Relaxed crystal structures

LiMoO2 (C2/m), relaxed in r2SCAN+U:
{"group": "C2/m", "cell": {"a": 5.12, "b": 3.182, "c": 5.259, "beta": 107.9}, "sites": [["Li", "2b", 0, 0.5, 0], ["Mo", "2c", 0, 0, 0.5], ["O", "4i", 0.2702, 0, 0.2588]]}

NbBO4 (I41/amd), relaxed in r2SCAN+U:
{"group": "I4_1/amd", "origin": 2, "cell": {"a": 6.238, "c": 5.474}, "sites": [["Nb", "4a", 0, 0.75, 0.125], ["B", "4b", 0, 0.25, 0.375], ["O", "16h", 0, 0.0719, 0.2]]}
